Relaxed structures from a DFT study of MoO2Cl2 adsorbed on bare Si0.5Ge0.5(100), with buckled dimers (p(2×2))

They can include metastable forms and reference structures, such as a clean host or a free molecule. Learned potentials proposed many of the starting structures, and made any amorphous part.

A slab (Cl2Ge28H16MoO2Si28), relaxed in r2SCAN+rVV10 with the first 32 atoms held:
77
Lattice="11.0667 0 0 0 11.0667 0 0 0 31" pbc="T T F"
H 3.598 0.842 5.015
H 9.121 0.841 5.006
H 4.704 1.916 5.021
H 10.257 1.954 5.036
H 0.807 3.582 5.037
H 6.372 3.599 5.017
H 1.93 4.685 5.029
H 7.483 4.721 5.046
H 9.133 6.326 5.044
H 3.584 6.371 5
H 4.724 7.489 5.036
H 10.237 7.505 5.044
H 0.831 9.102 5.049
H 6.342 9.119 5.042
H 1.928 10.234 5.017
H 7.467 10.225 5.018
Ge 2.767 0 5.959
Ge 8.3 0 5.959
Si 0 2.767 5.959
Ge 5.533 2.767 5.959
Ge 2.767 5.533 5.959
Si 8.3 5.533 5.959
Si 0 8.3 5.959
Si 5.533 8.3 5.959
Si 1.383 1.383 7.343
Ge 6.917 1.383 7.343
Si 4.15 4.15 7.343
Ge 9.683 4.15 7.343
Si 1.383 6.917 7.343
Si 6.917 6.917 7.343
Ge 4.15 9.683 7.343
Ge 9.683 9.683 7.343
Si 2.713 2.813 8.669
Si 0.046 5.517 8.699
Ge 5.551 5.522 8.722
Ge 2.764 8.264 8.743
Si 8.25 8.314 8.688
Si 5.535 11.062 8.715
Ge 11.064 0.044 8.761
Ge 8.346 2.725 8.798
Ge 4.115 1.418 9.99
Ge 9.663 6.908 9.981
Si 1.421 9.711 10.042
Si 1.348 4.122 10.127
Si 6.96 4.161 10.07
Ge 4.174 6.898 10.221
Ge 6.888 9.683 10.161
Si 9.725 1.377 10.255
Si 2.752 0.017 11.36
Ge 5.562 2.788 11.396
Si 8.296 5.557 11.382
Ge 11.039 8.371 11.355
Si 0.057 2.751 11.599
Ge 2.766 5.428 11.6
Si 5.547 8.285 11.629
Ge 8.303 11.06 11.652
Si 4.162 9.849 12.793
Si 1.565 1.363 12.876
Ge 9.58 4.133 12.909
Ge 1.302 6.928 12.89
Si 7.023 6.889 12.877
Si 9.621 9.484 12.927
Ge 6.868 1.5 12.974
Ge 4.077 3.936 13.067
Si 6.194 4.826 13.633
Si 10.25 6.253 13.72
Si 0.257 10.757 13.92
Ge 2.372 8.804 14.029
Si 4.992 0.543 14.117
Ge 7.84 3.241 14.511
Ge 8.613 7.874 14.515
Ge 3.138 2.191 14.628
O 0.078 10.957 15.576
Cl 5.757 10.775 15.881
Mo 1.252 9.547 16.075
O 0.355 8.196 16.461
Cl 2.788 10.15 17.589

A slab (Cl2Ge28H16MoO2Si28), relaxed in r2SCAN+rVV10 with the first 32 atoms held:
77
Lattice="11.0667 0 0 0 11.0667 0 0 0 31" pbc="T T F"
H 3.598 0.842 5.015
H 9.121 0.841 5.006
H 4.704 1.916 5.021
H 10.257 1.954 5.036
H 0.807 3.582 5.037
H 6.372 3.599 5.017
H 1.93 4.685 5.029
H 7.483 4.721 5.046
H 9.133 6.326 5.044
H 3.584 6.371 5
H 4.724 7.489 5.036
H 10.237 7.505 5.044
H 0.831 9.102 5.049
H 6.342 9.119 5.042
H 1.928 10.234 5.017
H 7.467 10.225 5.018
Ge 2.767 0 5.959
Ge 8.3 0 5.959
Si 0 2.767 5.959
Ge 5.533 2.767 5.959
Ge 2.767 5.533 5.959
Si 8.3 5.533 5.959
Si 0 8.3 5.959
Si 5.533 8.3 5.959
Si 1.383 1.383 7.343
Ge 6.917 1.383 7.343
Si 4.15 4.15 7.343
Ge 9.683 4.15 7.343
Si 1.383 6.917 7.343
Si 6.917 6.917 7.343
Ge 4.15 9.683 7.343
Ge 9.683 9.683 7.343
Si 2.733 2.818 8.673
Si 0.046 5.524 8.7
Ge 5.517 5.531 8.721
Si 8.243 8.331 8.681
Si 5.544 11.059 8.715
Ge 0.017 0.013 8.772
Ge 8.344 2.724 8.784
Ge 2.763 8.259 8.752
Ge 4.112 1.389 10.001
Si 6.931 4.151 10.029
Ge 9.669 6.949 9.96
Si 1.388 4.152 10.12
Si 1.41 9.661 10.092
Si 9.728 1.373 10.221
Ge 6.883 9.684 10.173
Ge 4.156 6.902 10.255
Si 8.233 5.598 11.273
Ge 5.542 2.793 11.405
Ge 0.015 8.27 11.45
Si 2.768 11.056 11.385
Si 0.085 2.742 11.515
Si 5.532 8.314 11.646
Ge 8.374 11.023 11.645
Ge 2.699 5.494 11.681
Ge 9.692 4.297 12.617
Si 7.053 6.931 12.839
Si 1.495 1.344 12.865
Si 4.015 9.685 12.882
Ge 6.911 1.423 13.005
Ge 4.105 3.974 13.015
Si 9.658 9.49 12.994
Ge 1.319 6.991 13.11
Si 0.652 10.358 13.619
Si 4.754 0.67 13.69
Si 6.088 5.033 13.847
Ge 7.883 3.451 14.045
Si 10.326 6.099 14.09
Ge 3.103 2.239 14.545
Ge 8.613 7.866 14.498
Ge 2.344 8.835 14.507
O 10.195 5.114 15.507
Cl 6.266 5.195 16.111
Mo 8.714 4.523 16.419
O 9.018 3.068 17.155
Cl 8.449 6.047 18.105

A slab (Cl2Ge28H16MoO2Si28), relaxed in r2SCAN+rVV10 with the first 32 atoms held:
77
Lattice="11.0667 0 0 0 11.0667 0 0 0 31" pbc="T T F"
H 3.598 0.842 5.015
H 9.121 0.841 5.006
H 4.704 1.916 5.021
H 10.257 1.954 5.036
H 0.807 3.582 5.037
H 6.372 3.599 5.017
H 1.93 4.685 5.029
H 7.483 4.721 5.046
H 9.133 6.326 5.044
H 3.584 6.371 5
H 4.724 7.489 5.036
H 10.237 7.505 5.044
H 0.831 9.102 5.049
H 6.342 9.119 5.042
H 1.928 10.234 5.017
H 7.467 10.225 5.018
Ge 2.767 0 5.959
Ge 8.3 0 5.959
Si 0 2.767 5.959
Ge 5.533 2.767 5.959
Ge 2.767 5.533 5.959
Si 8.3 5.533 5.959
Si 0 8.3 5.959
Si 5.533 8.3 5.959
Si 1.383 1.383 7.343
Ge 6.917 1.383 7.343
Si 4.15 4.15 7.343
Ge 9.683 4.15 7.343
Si 1.383 6.917 7.343
Si 6.917 6.917 7.343
Ge 4.15 9.683 7.343
Ge 9.683 9.683 7.343
Si 5.542 0 8.725
Si 2.732 2.82 8.679
Si 0.048 5.522 8.702
Ge 5.511 5.532 8.714
Ge 2.762 8.259 8.749
Si 8.242 8.331 8.678
Ge 0.022 0.009 8.771
Ge 8.35 2.718 8.781
Ge 4.117 1.411 10.023
Si 6.943 4.167 10.007
Ge 9.68 6.963 9.956
Si 1.377 4.141 10.129
Si 1.424 9.666 10.094
Si 9.731 1.36 10.218
Ge 6.881 9.677 10.172
Ge 4.146 6.893 10.25
Si 8.25 5.597 11.25
Ge 5.611 2.799 11.424
Si 2.777 11.061 11.403
Si 0.071 2.731 11.525
Ge 0.028 8.272 11.452
Si 5.519 8.302 11.638
Ge 8.381 11.005 11.637
Ge 2.68 5.497 11.686
Ge 9.641 4.262 12.609
Si 7.043 6.916 12.826
Si 1.471 1.317 12.875
Si 4.002 9.653 12.897
Ge 6.955 1.4 13.011
Ge 4.064 3.966 13.044
Si 9.647 9.47 12.988
Ge 1.285 6.974 13.127
Si 6.135 4.931 13.635
Si 4.798 0.626 13.664
Si 0.616 10.35 13.657
Si 10.271 6.036 14.099
Ge 7.934 3.35 14.152
Ge 3.126 2.176 14.536
Ge 8.604 7.85 14.512
Ge 2.323 8.814 14.544
O 10.128 5.098 15.512
Cl 9.486 1.172 15.675
Mo 9.64 3.468 16.245
Cl 0.676 2.954 17.008
O 8.6 3.741 17.509

A slab (Cl2Ge28H16MoO2Si28), relaxed in r2SCAN+rVV10 with the first 32 atoms held:
77
Lattice="11.0667 0 0 0 11.0667 0 0 0 31" pbc="T T F"
H 3.598 0.842 5.015
H 9.121 0.841 5.006
H 4.704 1.916 5.021
H 10.257 1.954 5.036
H 0.807 3.582 5.037
H 6.372 3.599 5.017
H 1.93 4.685 5.029
H 7.483 4.721 5.046
H 9.133 6.326 5.044
H 3.584 6.371 5
H 4.724 7.489 5.036
H 10.237 7.505 5.044
H 0.831 9.102 5.049
H 6.342 9.119 5.042
H 1.928 10.234 5.017
H 7.467 10.225 5.018
Ge 2.767 0 5.959
Ge 8.3 0 5.959
Si 0 2.767 5.959
Ge 5.533 2.767 5.959
Ge 2.767 5.533 5.959
Si 8.3 5.533 5.959
Si 0 8.3 5.959
Si 5.533 8.3 5.959
Si 1.383 1.383 7.343
Ge 6.917 1.383 7.343
Si 4.15 4.15 7.343
Ge 9.683 4.15 7.343
Si 1.383 6.917 7.343
Si 6.917 6.917 7.343
Ge 4.15 9.683 7.343
Ge 9.683 9.683 7.343
Si 2.716 2.819 8.674
Si 0.034 5.522 8.702
Ge 5.54 5.526 8.72
Ge 2.766 8.269 8.739
Si 8.244 8.317 8.697
Si 5.549 11.048 8.714
Ge 0.012 0.031 8.759
Ge 8.342 2.728 8.79
Ge 4.094 1.375 9.973
Ge 9.642 6.901 9.989
Si 1.357 4.145 10.13
Si 6.939 4.152 10.061
Si 1.401 9.673 10.058
Si 9.734 1.38 10.226
Ge 4.186 6.921 10.219
Ge 6.895 9.685 10.193
Ge 5.553 2.726 11.363
Si 8.266 5.533 11.384
Ge 11.034 8.312 11.381
Si 2.788 11.027 11.361
Si 0.033 2.784 11.568
Ge 2.689 5.55 11.6
Si 5.522 8.315 11.666
Ge 8.382 11.045 11.651
Si 1.377 1.21 12.778
Ge 4.205 4.131 12.914
Ge 9.607 4.189 12.896
Si 7.053 6.942 12.894
Si 9.737 9.527 12.945
Si 3.964 9.685 12.888
Ge 6.994 1.551 12.956
Ge 1.432 7.122 13.035
Si 6.327 4.881 13.703
Si 10.375 6.312 13.652
Si 5.241 0.283 13.958
Ge 3.156 2.238 14.052
Si 0.497 10.503 14.072
Ge 8.708 7.887 14.47
Ge 7.942 3.252 14.571
Ge 2.362 8.861 14.602
O 5.416 0.078 15.612
Cl 10.807 0.264 15.844
Mo 4.248 1.494 16.111
O 5.151 2.839 16.506
Cl 2.697 0.891 17.609
